Relaxed structures from a DFT study of CH3CH2CH2CH2 adsorbed on Rh(111)

They can include metastable forms and reference structures, such as a clean host or a free molecule. Learned potentials proposed many of the starting structures, and made any amorphous part.

A slab (C4H9Rh64), relaxed in rev-vdW-DF2 with the first 32 atoms held:
77
Lattice="10.7803 0 0 -5.3901 9.336 0 0 0 25" pbc="T T F"
Rh 0 1.556 6
Rh 2.695 1.556 6
Rh 5.39 1.556 6
Rh 8.085 1.556 6
Rh -1.347 3.89 6
Rh 1.347 3.89 6
Rh 4.043 3.89 6
Rh 6.738 3.89 6
Rh -2.695 6.224 6
Rh 0 6.224 6
Rh 2.695 6.224 6
Rh 5.39 6.224 6
Rh -4.043 8.558 6
Rh -1.348 8.558 6
Rh 1.348 8.558 6
Rh 4.043 8.558 6
Rh 1.347 0.778 8.2
Rh 4.043 0.778 8.2
Rh 6.738 0.778 8.2
Rh 9.433 0.778 8.2
Rh 0 3.112 8.2
Rh 2.695 3.112 8.2
Rh 5.39 3.112 8.2
Rh 8.085 3.112 8.2
Rh -1.347 5.446 8.2
Rh 1.347 5.446 8.2
Rh 4.043 5.446 8.2
Rh 6.738 5.446 8.2
Rh -2.695 7.78 8.2
Rh 0 7.78 8.2
Rh 2.695 7.78 8.2
Rh 5.39 7.78 8.2
Rh -0.004 0.008 10.365
Rh 2.686 0.009 10.363
Rh 5.386 0.003 10.363
Rh 8.081 0.003 10.363
Rh -1.348 2.34 10.363
Rh 1.343 2.347 10.376
Rh 4.035 2.339 10.361
Rh 6.733 2.339 10.365
Rh -2.694 4.672 10.367
Rh 0.004 4.666 10.382
Rh 2.677 4.663 10.379
Rh 5.379 4.673 10.366
Rh -1.349 7.001 10.366
Rh 1.343 7 10.368
Rh 4.03 6.999 10.376
Rh 6.732 7.006 10.363
Rh -0.01 1.565 12.529
Rh 2.692 1.557 12.526
Rh 5.385 1.561 12.528
Rh 8.078 1.561 12.53
Rh -1.364 3.89 12.53
Rh 4.057 3.887 12.523
Rh 6.734 3.896 12.532
Rh -2.712 6.233 12.529
Rh -0.027 6.242 12.534
Rh 5.393 6.233 12.531
Rh -4.05 8.565 12.531
Rh -1.361 8.571 12.525
Rh 1.343 8.578 12.527
Rh 4.042 8.57 12.533
Rh 2.699 6.232 12.551
Rh 1.35 3.905 12.663
H -0.07 6.262 14.629
H 2.526 5.997 14.654
C 1.547 4.026 14.751
H 2.367 3.327 14.984
H 0.604 3.604 15.139
H 1.438 8.209 15.199
C 1.811 5.411 15.313
C 0.568 6.25 15.56
C 0.854 7.684 15.978
H -0.073 8.252 16.138
H 2.389 5.326 16.257
H -0.073 5.74 16.301
H 1.444 7.714 16.908

A slab (C4H9Rh64), relaxed in rev-vdW-DF2 with the first 32 atoms held:
77
Lattice="10.7803 0 0 -5.3901 9.336 0 0 0 25" pbc="T T F"
Rh 0 1.556 6
Rh 2.695 1.556 6
Rh 5.39 1.556 6
Rh 8.085 1.556 6
Rh -1.347 3.89 6
Rh 1.347 3.89 6
Rh 4.043 3.89 6
Rh 6.738 3.89 6
Rh -2.695 6.224 6
Rh 0 6.224 6
Rh 2.695 6.224 6
Rh 5.39 6.224 6
Rh -4.043 8.558 6
Rh -1.348 8.558 6
Rh 1.348 8.558 6
Rh 4.043 8.558 6
Rh 1.347 0.778 8.2
Rh 4.043 0.778 8.2
Rh 6.738 0.778 8.2
Rh 9.433 0.778 8.2
Rh 0 3.112 8.2
Rh 2.695 3.112 8.2
Rh 5.39 3.112 8.2
Rh 8.085 3.112 8.2
Rh -1.347 5.446 8.2
Rh 1.347 5.446 8.2
Rh 4.043 5.446 8.2
Rh 6.738 5.446 8.2
Rh -2.695 7.78 8.2
Rh 0 7.78 8.2
Rh 2.695 7.78 8.2
Rh 5.39 7.78 8.2
Rh -0.003 0.008 10.367
Rh 2.69 0.004 10.364
Rh 5.383 0.004 10.362
Rh 8.084 0.01 10.362
Rh -1.352 2.344 10.369
Rh 1.34 2.341 10.364
Rh 4.036 2.34 10.364
Rh 6.734 2.34 10.361
Rh -2.692 4.665 10.374
Rh -0.015 4.668 10.369
Rh 2.684 4.673 10.368
Rh 5.386 4.674 10.361
Rh -4.032 6.998 10.392
Rh -1.356 7.004 10.369
Rh 1.335 7.002 10.372
Rh 4.041 7.01 10.36
Rh -0.018 1.581 12.532
Rh 2.685 1.561 12.53
Rh 5.378 1.559 12.53
Rh 8.076 1.57 12.526
Rh 1.353 3.886 12.534
Rh 4.029 3.896 12.531
Rh 6.687 3.876 12.519
Rh 2.703 6.24 12.525
Rh 5.365 6.236 12.532
Rh 0.032 6.255 12.535
Rh -4.054 8.576 12.534
Rh -1.358 8.586 12.523
Rh 1.35 8.582 12.527
Rh 4.037 8.572 12.531
Rh -1.369 3.925 12.63
Rh -2.728 6.221 12.585
C -1.74 4.967 14.436
H -2.573 5.764 14.461
H 0.021 6.32 14.542
H 0.812 3.891 14.788
H -2.212 4.142 15.002
C -0.532 5.541 15.163
H 2.229 5.817 15.58
C 0.488 4.52 15.652
H -0.88 6.161 16.014
H -0.007 3.818 16.347
C 1.709 5.162 16.299
H 2.427 4.401 16.635
H 1.426 5.774 17.171

A slab (C4H9Rh64), relaxed in rev-vdW-DF2 with the first 32 atoms held:
77
Lattice="10.7803 0 0 -5.3901 9.336 0 0 0 25" pbc="T T F"
Rh 0 1.556 6
Rh 2.695 1.556 6
Rh 5.39 1.556 6
Rh 8.085 1.556 6
Rh -1.347 3.89 6
Rh 1.347 3.89 6
Rh 4.043 3.89 6
Rh 6.738 3.89 6
Rh -2.695 6.224 6
Rh 0 6.224 6
Rh 2.695 6.224 6
Rh 5.39 6.224 6
Rh -4.043 8.558 6
Rh -1.348 8.558 6
Rh 1.348 8.558 6
Rh 4.043 8.558 6
Rh 1.347 0.778 8.2
Rh 4.043 0.778 8.2
Rh 6.738 0.778 8.2
Rh 9.433 0.778 8.2
Rh 0 3.112 8.2
Rh 2.695 3.112 8.2
Rh 5.39 3.112 8.2
Rh 8.085 3.112 8.2
Rh -1.347 5.446 8.2
Rh 1.347 5.446 8.2
Rh 4.043 5.446 8.2
Rh 6.738 5.446 8.2
Rh -2.695 7.78 8.2
Rh 0 7.78 8.2
Rh 2.695 7.78 8.2
Rh 5.39 7.78 8.2
Rh 5.379 0.004 10.367
Rh 8.087 0.003 10.368
Rh 1.343 2.334 10.362
Rh 4.034 2.333 10.364
Rh 6.732 2.338 10.363
Rh 9.43 2.334 10.367
Rh -0.007 4.672 10.364
Rh 2.69 4.673 10.363
Rh 5.387 4.678 10.368
Rh 8.076 4.678 10.366
Rh -4.047 7.016 10.382
Rh -1.357 7.008 10.363
Rh 1.342 7.007 10.363
Rh 4.043 7.008 10.367
Rh -5.384 9.333 10.382
Rh -2.71 9.334 10.377
Rh -0.016 1.575 12.527
Rh 2.689 1.57 12.523
Rh 5.384 1.562 12.532
Rh 8.071 1.566 12.533
Rh -1.357 3.899 12.531
Rh 1.34 3.899 12.529
Rh 4.033 3.891 12.53
Rh 6.732 3.887 12.527
Rh -2.692 6.227 12.532
Rh -0.006 6.229 12.53
Rh 2.676 6.226 12.526
Rh 5.377 6.224 12.538
Rh -1.347 8.562 12.53
Rh 1.337 8.565 12.532
Rh 4.021 8.57 12.534
Rh -4.055 8.569 12.67
H 5.341 6.192 14.564
C -4.045 8.781 14.763
H 1.328 0.538 14.92
H -3.053 8.413 15.071
H 4.628 8.482 15.179
H -3.048 6.167 15.321
C 5.612 8.122 15.545
C 5.608 6.598 15.587
C 6.912 5.952 16.029
H 6.813 4.858 16.086
H 4.77 6.252 16.215
H 5.686 8.487 16.592
H -3.561 6.323 17.02

A slab (C4H9Rh64), relaxed in rev-vdW-DF2 with the first 32 atoms held:
77
Lattice="10.7803 0 0 -5.3901 9.336 0 0 0 25" pbc="T T F"
Rh 0 1.556 6
Rh 2.695 1.556 6
Rh 5.39 1.556 6
Rh 8.085 1.556 6
Rh -1.347 3.89 6
Rh 1.347 3.89 6
Rh 4.043 3.89 6
Rh 6.738 3.89 6
Rh -2.695 6.224 6
Rh 0 6.224 6
Rh 2.695 6.224 6
Rh 5.39 6.224 6
Rh -4.043 8.558 6
Rh -1.348 8.558 6
Rh 1.348 8.558 6
Rh 4.043 8.558 6
Rh 1.347 0.778 8.2
Rh 4.043 0.778 8.2
Rh 6.738 0.778 8.2
Rh 9.433 0.778 8.2
Rh 0 3.112 8.2
Rh 2.695 3.112 8.2
Rh 5.39 3.112 8.2
Rh 8.085 3.112 8.2
Rh -1.347 5.446 8.2
Rh 1.347 5.446 8.2
Rh 4.043 5.446 8.2
Rh 6.738 5.446 8.2
Rh -2.695 7.78 8.2
Rh 0 7.78 8.2
Rh 2.695 7.78 8.2
Rh 5.39 7.78 8.2
Rh 2.695 0.005 10.364
Rh 5.386 0.017 10.38
Rh 8.077 0.005 10.366
Rh 10.775 0.004 10.364
Rh 1.347 2.336 10.367
Rh 4.047 2.332 10.377
Rh 6.724 2.331 10.378
Rh 9.418 2.334 10.375
Rh -0.004 4.669 10.362
Rh 2.695 4.664 10.366
Rh 5.387 4.666 10.365
Rh 8.078 4.665 10.368
Rh -1.35 7.009 10.364
Rh 1.34 7.009 10.364
Rh 4.037 7.005 10.363
Rh 6.733 7.005 10.364
Rh 0.002 1.559 12.531
Rh 2.686 1.558 12.53
Rh -1.342 3.9 12.529
Rh 1.34 3.895 12.533
Rh 4.028 3.9 12.529
Rh 6.726 3.915 12.534
Rh -2.697 6.234 12.53
Rh -0.006 6.224 12.53
Rh 2.688 6.225 12.531
Rh 5.38 6.237 12.527
Rh 1.346 8.541 12.522
Rh -4.051 8.562 12.531
Rh -1.362 8.557 12.527
Rh 4.041 8.557 12.528
Rh 8.085 1.557 12.55
Rh 5.395 1.554 12.659
H 6.729 3.921 14.635
C 5.591 1.406 14.746
H 7.787 1.536 14.659
H 5.398 0.344 14.966
H 4.753 2.005 15.142
H -1.617 3.587 15.205
C 6.922 1.865 15.315
C 7.032 3.361 15.566
C 8.417 3.822 15.989
H -2.332 4.908 16.16
H 7.129 1.321 16.26
H 6.269 3.662 16.306
H 8.739 3.317 16.913
